Relaxed structures from a DFT study of SiHCl2 adsorbed on Si-terminated IrSi(011) (axes b < a < c)

They can include metastable forms and reference structures, such as a clean host or a free molecule. Learned potentials proposed many of the starting structures, and made any amorphous part.

A slab (Cl2HIr48Si49), relaxed in rev-vdW-DF2 with the first 48 atoms held:
100
Lattice="13.176 0 0 -5.5698 11.9409 0 0 0 22.5" pbc="T T F"
Si 6.923 2.416 6
Si -0.296 2.818 6
Si 2.237 5.401 6
Si 8.194 5.803 6
Si -2.449 8.386 6
Si 3.507 8.788 6
Si 6.04 11.371 6
Si -1.179 11.774 6
Ir 0.398 0.6 6.788
Ir 4.62 2.107 6.788
Ir 8.888 3.585 6.788
Ir -0.066 5.092 6.788
Ir 4.201 6.571 6.788
Ir 8.423 8.078 6.788
Ir -0.485 9.556 6.788
Ir 3.737 11.063 6.788
Ir 6.696 0.194 7.05
Ir 10.963 1.672 7.05
Ir 2.009 3.179 7.05
Ir 6.277 4.657 7.05
Ir -2.677 6.164 7.05
Ir 1.59 7.643 7.05
Ir 5.812 9.15 7.05
Ir -3.096 10.628 7.05
Si 2.703 0.961 7.837
Si 8.66 1.364 7.837
Si 11.193 3.947 7.837
Si 3.973 4.349 7.837
Si 6.506 6.932 7.837
Si -0.713 7.334 7.837
Si 1.82 9.917 7.837
Si 7.777 10.319 7.837
Si 12.434 0.724 8.916
Si 5.215 1.126 8.916
Si 7.747 3.709 8.916
Si 0.528 4.111 8.916
Si 3.061 6.694 8.916
Si 9.018 7.096 8.916
Si -1.625 9.68 8.916
Si 4.331 10.082 8.916
Ir 10.131 0.415 9.704
Ir 1.222 1.894 9.704
Ir 5.444 3.401 9.704
Ir 9.712 4.879 9.704
Ir 0.758 6.386 9.704
Ir 5.025 7.864 9.704
Ir -3.929 9.371 9.704
Ir 0.339 10.849 9.704
Ir 7.526 1.508 9.916
Ir -1.378 2.98 9.911
Ir 7.113 5.961 9.914
Ir -1.841 7.465 9.915
Ir 2.427 8.953 9.915
Ir 6.638 10.457 9.91
Ir -2.262 11.928 9.905
Ir 2.842 4.484 9.956
Si 3.533 2.26 10.722
Si 9.504 2.659 10.741
Si 4.837 5.64 10.742
Si 7.316 8.246 10.747
Si 0.126 8.628 10.746
Si 2.626 11.233 10.745
Si -4.552 11.607 10.73
Si -1.146 5.229 10.827
Si 0.104 2.185 11.853
Si 6.142 2.53 11.878
Si 8.609 5.152 11.871
Si 1.446 5.523 11.86
Si 3.921 8.14 11.883
Si -3.226 8.469 11.876
Si -0.773 11.131 11.881
Si 5.25 11.474 11.876
Ir 6.84 0.321 12.597
Ir 10.993 1.884 12.575
Ir 6.316 4.859 12.614
Ir -2.495 6.258 12.61
Ir 1.61 7.843 12.596
Ir 5.973 9.267 12.602
Ir -3.078 10.811 12.588
Ir 2.119 3.329 12.702
Ir 4.175 1.383 12.816
Ir 8.377 2.891 12.811
Ir 3.698 5.882 12.78
Ir 8.009 7.331 12.808
Ir -0.997 8.882 12.815
Ir 3.314 10.33 12.815
Ir 7.493 11.86 12.768
Ir -0.472 4.363 13.155
Si 9.107 0.668 13.424
Si 1.871 1.025 13.439
Si 4.462 3.649 13.429
Si 10.313 4.072 13.43
Si 5.664 7.051 13.41
Si 8.225 9.617 13.413
Si 0.981 10.046 13.407
Si -0.279 6.704 13.46
Si 1.183 3.655 14.773
H -0.529 3.843 14.843
Cl 1.208 1.742 15.832
Cl 1.847 4.953 16.235

A slab (Cl2HIr48Si49), relaxed in rev-vdW-DF2 with the first 48 atoms held:
100
Lattice="13.176 0 0 -5.5698 11.9409 0 0 0 22.5" pbc="T T F"
Si 6.923 2.416 6
Si -0.296 2.818 6
Si 2.237 5.401 6
Si 8.194 5.803 6
Si -2.449 8.386 6
Si 3.507 8.788 6
Si 6.04 11.371 6
Si -1.179 11.774 6
Ir 0.398 0.6 6.788
Ir 4.62 2.107 6.788
Ir 8.888 3.585 6.788
Ir -0.066 5.092 6.788
Ir 4.201 6.571 6.788
Ir 8.423 8.078 6.788
Ir -0.485 9.556 6.788
Ir 3.737 11.063 6.788
Ir 6.696 0.194 7.05
Ir 10.963 1.672 7.05
Ir 2.009 3.179 7.05
Ir 6.277 4.657 7.05
Ir -2.677 6.164 7.05
Ir 1.59 7.643 7.05
Ir 5.812 9.15 7.05
Ir -3.096 10.628 7.05
Si 2.703 0.961 7.837
Si 8.66 1.364 7.837
Si 11.193 3.947 7.837
Si 3.973 4.349 7.837
Si 6.506 6.932 7.837
Si -0.713 7.334 7.837
Si 1.82 9.917 7.837
Si 7.777 10.319 7.837
Si 12.434 0.724 8.916
Si 5.215 1.126 8.916
Si 7.747 3.709 8.916
Si 0.528 4.111 8.916
Si 3.061 6.694 8.916
Si 9.018 7.096 8.916
Si -1.625 9.68 8.916
Si 4.331 10.082 8.916
Ir 10.131 0.415 9.704
Ir 1.222 1.894 9.704
Ir 5.444 3.401 9.704
Ir 9.712 4.879 9.704
Ir 0.758 6.386 9.704
Ir 5.025 7.864 9.704
Ir -3.929 9.371 9.704
Ir 0.339 10.849 9.704
Ir 7.524 1.513 9.907
Ir -1.375 2.977 9.915
Ir 2.835 4.486 9.914
Ir 7.106 5.948 9.897
Ir -1.847 7.48 9.911
Ir -2.256 11.925 9.892
Ir 2.439 8.982 9.959
Ir 6.637 10.443 9.953
Si 3.511 2.267 10.739
Si 9.505 2.658 10.743
Si -1.174 5.263 10.731
Si 4.815 5.633 10.73
Si 7.343 8.223 10.719
Si 0.137 8.613 10.749
Si 2.626 11.257 10.709
Si -4.538 11.601 10.723
Si 0.107 2.124 11.888
Si 6.135 2.466 11.881
Si 8.585 5.129 11.879
Si 1.443 5.472 11.883
Si 3.9 8.102 11.868
Si -3.276 8.484 11.913
Si -0.774 11.073 11.876
Si 5.246 11.438 11.855
Ir -3.076 10.812 12.544
Ir 6.871 0.236 12.553
Ir 10.969 1.831 12.583
Ir 2.158 3.251 12.588
Ir 6.285 4.808 12.568
Ir -2.541 6.255 12.561
Ir 1.598 7.798 12.608
Ir 5.92 9.249 12.74
Ir 4.201 1.321 12.788
Ir 8.369 2.878 12.801
Ir -0.504 4.316 12.784
Ir 3.687 5.852 12.791
Ir 7.979 7.327 12.778
Ir -1.018 8.834 12.798
Ir 7.482 11.797 12.751
Ir 3.294 10.262 12.958
Si 9.084 0.66 13.403
Si 1.845 1.024 13.41
Si 4.409 3.602 13.405
Si 10.346 4.041 13.404
Si -0.289 6.595 13.413
Si 5.674 6.973 13.399
Si 0.945 9.981 13.457
Si 8.239 9.601 13.617
Si 4.853 9.872 14.716
H 5.337 11.006 15.557
Cl 8.505 9.506 15.693
Cl 4.335 8.41 16.12

A slab (Cl2HIr48Si49), relaxed in rev-vdW-DF2 with the first 48 atoms held:
100
Lattice="13.176 0 0 -5.5698 11.9409 0 0 0 22.5" pbc="T T F"
Si 6.923 2.416 6
Si -0.296 2.818 6
Si 2.237 5.401 6
Si 8.194 5.803 6
Si -2.449 8.386 6
Si 3.507 8.788 6
Si 6.04 11.371 6
Si -1.179 11.774 6
Ir 0.398 0.6 6.788
Ir 4.62 2.107 6.788
Ir 8.888 3.585 6.788
Ir -0.066 5.092 6.788
Ir 4.201 6.571 6.788
Ir 8.423 8.078 6.788
Ir -0.485 9.556 6.788
Ir 3.737 11.063 6.788
Ir 6.696 0.194 7.05
Ir 10.963 1.672 7.05
Ir 2.009 3.179 7.05
Ir 6.277 4.657 7.05
Ir -2.677 6.164 7.05
Ir 1.59 7.643 7.05
Ir 5.812 9.15 7.05
Ir -3.096 10.628 7.05
Si 2.703 0.961 7.837
Si 8.66 1.364 7.837
Si 11.193 3.947 7.837
Si 3.973 4.349 7.837
Si 6.506 6.932 7.837
Si -0.713 7.334 7.837
Si 1.82 9.917 7.837
Si 7.777 10.319 7.837
Si 12.434 0.724 8.916
Si 5.215 1.126 8.916
Si 7.747 3.709 8.916
Si 0.528 4.111 8.916
Si 3.061 6.694 8.916
Si 9.018 7.096 8.916
Si -1.625 9.68 8.916
Si 4.331 10.082 8.916
Ir 10.131 0.415 9.704
Ir 1.222 1.894 9.704
Ir 5.444 3.401 9.704
Ir 9.712 4.879 9.704
Ir 0.758 6.386 9.704
Ir 5.025 7.864 9.704
Ir -3.929 9.371 9.704
Ir 0.339 10.849 9.704
Ir 7.524 1.505 9.911
Ir -1.376 2.976 9.915
Ir 2.833 4.484 9.908
Ir 7.106 5.948 9.9
Ir -1.844 7.484 9.912
Ir 2.43 8.965 9.934
Ir 6.641 10.452 9.937
Ir -2.254 11.928 9.893
Si 3.511 2.27 10.742
Si 9.503 2.655 10.745
Si -1.174 5.263 10.729
Si 4.819 5.629 10.729
Si 7.34 8.227 10.715
Si 2.636 11.23 10.74
Si -4.537 11.602 10.721
Si 0.138 8.614 10.753
Si 0.112 2.138 11.888
Si 6.139 2.481 11.884
Si 8.576 5.131 11.884
Si 1.44 5.479 11.879
Si 3.89 8.117 11.864
Si -3.282 8.487 11.916
Si -0.766 11.083 11.878
Si 5.231 11.461 11.856
Ir -3.074 10.814 12.544
Ir 6.884 0.246 12.559
Ir 10.975 1.841 12.59
Ir 2.162 3.261 12.595
Ir 6.278 4.823 12.593
Ir -2.546 6.263 12.555
Ir 1.601 7.812 12.608
Ir 5.925 9.271 12.64
Ir 7.48 11.807 12.746
Ir 4.206 1.328 12.79
Ir 8.371 2.88 12.807
Ir -0.505 4.327 12.788
Ir 3.682 5.866 12.76
Ir 7.96 7.324 12.776
Ir -1.018 8.841 12.804
Ir 3.295 10.283 13.075
Si 9.097 0.674 13.438
Si 1.847 1.028 13.401
Si 4.409 3.615 13.408
Si 10.345 4.053 13.404
Si -0.291 6.605 13.412
Si 5.66 6.995 13.472
Si 0.946 9.988 13.467
Si 8.228 9.603 13.597
Si 4.879 9.643 14.675
Cl 4.956 7.642 15.702
Cl 8.472 9.513 15.681
H 5.311 10.46 15.845

A slab (Cl2HIr48Si49), relaxed in rev-vdW-DF2 with the first 48 atoms held:
100
Lattice="13.176 0 0 -5.5698 11.9409 0 0 0 22.5" pbc="T T F"
Si 6.923 2.416 6
Si -0.296 2.818 6
Si 2.237 5.401 6
Si 8.194 5.803 6
Si -2.449 8.386 6
Si 3.507 8.788 6
Si 6.04 11.371 6
Si -1.179 11.774 6
Ir 0.398 0.6 6.788
Ir 4.62 2.107 6.788
Ir 8.888 3.585 6.788
Ir -0.066 5.092 6.788
Ir 4.201 6.571 6.788
Ir 8.423 8.078 6.788
Ir -0.485 9.556 6.788
Ir 3.737 11.063 6.788
Ir 6.696 0.194 7.05
Ir 10.963 1.672 7.05
Ir 2.009 3.179 7.05
Ir 6.277 4.657 7.05
Ir -2.677 6.164 7.05
Ir 1.59 7.643 7.05
Ir 5.812 9.15 7.05
Ir -3.096 10.628 7.05
Si 2.703 0.961 7.837
Si 8.66 1.364 7.837
Si 11.193 3.947 7.837
Si 3.973 4.349 7.837
Si 6.506 6.932 7.837
Si -0.713 7.334 7.837
Si 1.82 9.917 7.837
Si 7.777 10.319 7.837
Si 12.434 0.724 8.916
Si 5.215 1.126 8.916
Si 7.747 3.709 8.916
Si 0.528 4.111 8.916
Si 3.061 6.694 8.916
Si 9.018 7.096 8.916
Si -1.625 9.68 8.916
Si 4.331 10.082 8.916
Ir 10.131 0.415 9.704
Ir 1.222 1.894 9.704
Ir 5.444 3.401 9.704
Ir 9.712 4.879 9.704
Ir 0.758 6.386 9.704
Ir 5.025 7.864 9.704
Ir -3.929 9.371 9.704
Ir 0.339 10.849 9.704
Ir 7.527 1.507 9.913
Ir 7.114 5.953 9.915
Ir -1.851 7.482 9.902
Ir 2.428 8.947 9.907
Ir 6.631 10.451 9.904
Ir -2.267 11.917 9.889
Ir -1.358 3.012 9.964
Ir 2.835 4.47 9.968
Si 3.521 2.248 10.713
Si -1.177 5.289 10.691
Si 4.837 5.631 10.742
Si 7.314 8.239 10.742
Si 0.133 8.629 10.731
Si 2.63 11.228 10.735
Si -4.568 11.614 10.719
Si 9.514 2.641 10.752
Si 0.144 2.097 11.896
Si 6.131 2.499 11.879
Si 8.583 5.101 11.884
Si 1.455 5.446 11.861
Si 3.91 8.096 11.88
Si -3.241 8.429 11.878
Si -0.78 11.096 11.867
Si 5.25 11.444 11.884
Ir -2.509 6.203 12.535
Ir -3.092 10.78 12.492
Ir 6.834 0.281 12.569
Ir 10.985 1.826 12.607
Ir 6.293 4.821 12.626
Ir 1.594 7.805 12.561
Ir 5.964 9.224 12.587
Ir 4.158 1.337 12.768
Ir 8.369 2.86 12.808
Ir 2.089 3.241 12.838
Ir 3.683 5.843 12.773
Ir 8.005 7.298 12.794
Ir -1.005 8.848 12.788
Ir 3.303 10.285 12.79
Ir 7.502 11.818 12.773
Ir -0.511 4.29 12.911
Si 9.096 0.621 13.413
Si 4.428 3.598 13.432
Si 10.326 4.013 13.449
Si -0.296 6.628 13.37
Si 5.654 7.015 13.414
Si 8.223 9.587 13.409
Si 0.973 10.006 13.402
Si 1.892 0.927 13.669
Si 0.923 3.862 14.753
Cl 2.023 0.689 15.756
H 0.324 2.977 15.787
Cl 1.712 5.425 15.903

A slab (Cl2HIr48Si49), relaxed in rev-vdW-DF2 with the first 48 atoms held:
100
Lattice="13.176 0 0 -5.5698 11.9409 0 0 0 22.5" pbc="T T F"
Si 6.923 2.416 6
Si -0.296 2.818 6
Si 2.237 5.401 6
Si 8.194 5.803 6
Si -2.449 8.386 6
Si 3.507 8.788 6
Si 6.04 11.371 6
Si -1.179 11.774 6
Ir 0.398 0.6 6.788
Ir 4.62 2.107 6.788
Ir 8.888 3.585 6.788
Ir -0.066 5.092 6.788
Ir 4.201 6.571 6.788
Ir 8.423 8.078 6.788
Ir -0.485 9.556 6.788
Ir 3.737 11.063 6.788
Ir 6.696 0.194 7.05
Ir 10.963 1.672 7.05
Ir 2.009 3.179 7.05
Ir 6.277 4.657 7.05
Ir -2.677 6.164 7.05
Ir 1.59 7.643 7.05
Ir 5.812 9.15 7.05
Ir -3.096 10.628 7.05
Si 2.703 0.961 7.837
Si 8.66 1.364 7.837
Si 11.193 3.947 7.837
Si 3.973 4.349 7.837
Si 6.506 6.932 7.837
Si -0.713 7.334 7.837
Si 1.82 9.917 7.837
Si 7.777 10.319 7.837
Si 12.434 0.724 8.916
Si 5.215 1.126 8.916
Si 7.747 3.709 8.916
Si 0.528 4.111 8.916
Si 3.061 6.694 8.916
Si 9.018 7.096 8.916
Si -1.625 9.68 8.916
Si 4.331 10.082 8.916
Ir 10.131 0.415 9.704
Ir 1.222 1.894 9.704
Ir 5.444 3.401 9.704
Ir 9.712 4.879 9.704
Ir 0.758 6.386 9.704
Ir 5.025 7.864 9.704
Ir -3.929 9.371 9.704
Ir 0.339 10.849 9.704
Ir 7.516 1.494 9.903
Ir 2.838 4.486 9.914
Ir 7.112 5.96 9.907
Ir -1.86 7.473 9.909
Ir 2.431 8.947 9.914
Ir -2.248 11.934 9.886
Ir 11.786 2.967 9.963
Ir 6.659 10.48 9.959
Si 3.52 2.268 10.743
Si 9.478 2.66 10.714
Si -1.179 5.269 10.731
Si 4.823 5.637 10.737
Si 0.132 8.62 10.725
Si 2.623 11.226 10.728
Si -4.526 11.616 10.673
Si 7.295 8.246 10.766
Si 0.094 2.106 11.869
Si 6.141 2.484 11.882
Si 8.594 5.114 11.877
Si 1.448 5.455 11.88
Si 3.932 8.094 11.89
Si -3.294 8.454 11.915
Si -0.802 11.074 11.871
Si 5.236 11.414 11.858
Ir -3.13 10.799 12.475
Ir 6.818 0.26 12.575
Ir 2.147 3.229 12.579
Ir 6.292 4.814 12.578
Ir -2.532 6.244 12.584
Ir 1.597 7.802 12.562
Ir 5.956 9.213 12.647
Ir 4.194 1.329 12.803
Ir 11.006 1.773 12.777
Ir 8.399 2.856 12.795
Ir -0.502 4.305 12.764
Ir 3.68 5.841 12.789
Ir 7.988 7.294 12.785
Ir -1.028 8.827 12.764
Ir 3.289 10.279 12.785
Ir 7.456 11.742 12.888
Si 9.032 0.606 13.411
Si 1.872 1.001 13.386
Si 4.405 3.609 13.407
Si 10.343 4.049 13.421
Si -0.277 6.59 13.396
Si 5.654 7.005 13.437
Si 0.944 9.982 13.402
Si 8.214 9.553 13.663
Si 11.877 0.744 14.714
H 5.467 11.801 15.582
Cl 8.579 9.391 15.715
Cl -0.293 1.954 16.082
